Relaxed crystal structures

Zn4BeO5 (R-3m), relaxed in r2SCAN:
{"group": "R-3m", "cell": {"a": 3.057, "c": 37.262}, "sites": [["Zn", "6c", 0, 0, 0.1339], ["Zn", "6c", 0, 0, 0.4018], ["Be", "3a", 0, 0, 0], ["O", "3b", 0, 0, 0.5], ["O", "6c", 0, 0, 0.0384], ["O", "6c", 0, 0, 0.2321]]}

Zn4BeO5 (Cmc21), relaxed in r2SCAN:
{"group": "Cmc2_1", "cell": {"a": 15.869, "b": 5.372, "c": 4.961}, "sites": [["Be", "4a", 0, 0.3443, 0], ["Zn", "8b", 0.1941, 0.3276, 0.0032], ["Zn", "8b", 0.41, 0.3268, 0.0034], ["O", "4a", 0, 0.381, 0.3401], ["O", "8b", 0.1981, 0.3193, 0.401], ["O", "8b", 0.4157, 0.3168, 0.4043]]}

Zn4BeO5 (P21/c), relaxed in r2SCAN:
{"group": "P2_1/n", "cell": {"a": 5.314, "b": 5.305, "c": 15.661, "beta": 90.22}, "sites": [["Be", "4e", 0.3187, 0.6816, 0.3993], ["Zn", "4e", 0.3168, 0.6821, 0.0025], ["Zn", "4e", 0.3149, 0.6868, 0.2025], ["Zn", "4e", 0.3291, 0.6708, 0.5923], ["Zn", "4e", 0.3179, 0.6851, 0.8042], ["O", "4e", 0.3075, 0.3041, 0.014], ["O", "4e", 0.3038, 0.3071, 0.1875], ["O", "4e", 0.2944, 0.3655, 0.3983], ["O", "4e", 0.3667, 0.2935, 0.5972], ["O", "4e", 0.3083, 0.3082, 0.8036]]}

Zn4BeO5 (Cc), relaxed in r2SCAN:
{"group": "Cc", "cell": {"a": 15.582, "b": 5.394, "c": 8.031, "beta": 141.06}, "sites": [["Be", "4a", 0, 0.3285, 0], ["Zn", "4a", 0.1998, 0.3423, 0.0057], ["Zn", "4a", 0.4067, 0.3241, 0.0104], ["Zn", "4a", 0.5878, 0.326, -0.0234], ["Zn", "4a", 0.7975, 0.34, -0.0101], ["O", "4a", 0.1345, 0.3289, 0.3329], ["O", "4a", 0.3712, 0.3248, 0.3976], ["O", "4a", 0.5473, 0.3156, 0.398], ["O", "4a", 0.7435, 0.3201, 0.362], ["O", "4a", 0.9503, 0.3817, 0.3819]]}

Zn4BeO5 (Pna21), relaxed in r2SCAN:
{"group": "Pna2_1", "cell": {"a": 5.393, "b": 15.598, "c": 5.037}, "sites": [["Be", "4a", 0.8272, 0.8993, 0], ["Zn", "4a", 0.8498, 0.0927, -0.0007], ["Zn", "4a", 0.8277, 0.3044, 0.0018], ["Zn", "4a", 0.83, 0.503, -0.0031], ["Zn", "4a", 0.828, 0.7002, -0.0011], ["O", "4a", 0.8245, 0.9029, 0.3271], ["O", "4a", 0.88, 0.1014, 0.3905], ["O", "4a", 0.8182, 0.3117, 0.3935], ["O", "4a", 0.8199, 0.486, 0.3873], ["O", "4a", 0.8254, 0.6967, 0.391]]}

Zn4BeO5 (P21), relaxed in r2SCAN:
{"group": "P2_1", "cell": {"a": 5.389, "b": 5.038, "c": 15.616, "beta": 90.06}, "sites": [["Be", "2a", 0.8263, 0, 0.0973], ["Be", "2a", 0.8279, 0.0003, 0.7048], ["Zn", "2a", 0.8486, -0.0012, 0.2914], ["Zn", "2a", 0.8277, -0.0032, 0.506], ["Zn", "2a", 0.8489, -0.0023, 0.9012], ["Zn", "2a", 0.329, -0.0004, 0.001], ["Zn", "2a", 0.3284, -0.001, 0.1955], ["Zn", "2a", 0.3285, 0.0008, 0.3932], ["Zn", "2a", 0.3291, -0.001, 0.6079], ["Zn", "2a", 0.3301, -0.0011, 0.8024], ["O", "2a", 0.8229, 0.3273, 0.0983], ["O", "2a", 0.825, 0.3272, 0.7052], ["O", "2a", 0.8808, 0.39, 0.295], ["O", "2a", 0.8231, 0.3875, 0.4996], ["O", "2a", 0.8819, 0.3902, 0.9019], ["O", "2a", 0.3192, 0.3922, 0.9906], ["O", "2a", 0.3185, 0.3912, 0.2074], ["O", "2a", 0.3185, 0.3914, 0.3827], ["O", "2a", 0.3237, 0.3906, 0.6034], ["O", "2a", 0.3214, 0.3902, 0.8159]]}

Zn4BeO5 (P21), relaxed in r2SCAN:
{"group": "P2_1", "cell": {"a": 8.232, "b": 5.038, "c": 11.265, "beta": 114.84}, "sites": [["Be", "2a", 0.1334, 0.0013, 0.2286], ["Be", "2a", 0.3352, 0, 0.8326], ["Zn", "2a", 0.4323, -0.0011, 0.1267], ["Zn", "2a", 0.7311, -0.0021, 0.0393], ["Zn", "2a", 0.037, -0.0006, 0.9344], ["Zn", "2a", 0.6367, -0.0005, 0.7409], ["Zn", "2a", 0.9377, 0.0008, 0.6472], ["Zn", "2a", 0.2272, -0.0018, 0.5313], ["Zn", "2a", 0.5267, -0.005, 0.4247], ["Zn", "2a", 0.8362, 0.002, 0.3247], ["O", "2a", 0.1345, 0.3288, 0.226], ["O", "2a", 0.3373, 0.3267, 0.8319], ["O", "2a", 0.4581, 0.3899, 0.1327], ["O", "2a", 0.7266, 0.3898, 0.0529], ["O", "2a", 0.017, 0.3921, 0.9171], ["O", "2a", 0.6642, 0.39, 0.7465], ["O", "2a", 0.9222, 0.3931, 0.6527], ["O", "2a", 0.2227, 0.3911, 0.5314], ["O", "2a", 0.5306, 0.3844, 0.4319], ["O", "2a", 0.8132, 0.3926, 0.3137]]}

Zn4BeO5 (P21), relaxed in r2SCAN:
{"group": "P2_1", "cell": {"a": 5.397, "b": 4.96, "c": 8.344, "beta": 108.87}, "sites": [["Be", "2a", 0.1234, 0, 0.5909], ["Zn", "2a", 0.9414, 0.0041, 0.2239], ["Zn", "2a", 0.7257, 0.0036, 0.7922], ["Zn", "2a", 0.3224, 0.0038, -0.0135], ["Zn", "2a", 0.557, 0.0027, 0.4101], ["O", "2a", 0.7211, 0.4017, 0.7981], ["O", "2a", 0.9331, 0.4048, 0.2332], ["O", "2a", 0.0988, 0.3413, 0.5695], ["O", "2a", 0.317, 0.4017, -0.0076], ["O", "2a", 0.5799, 0.4025, 0.4038]]}
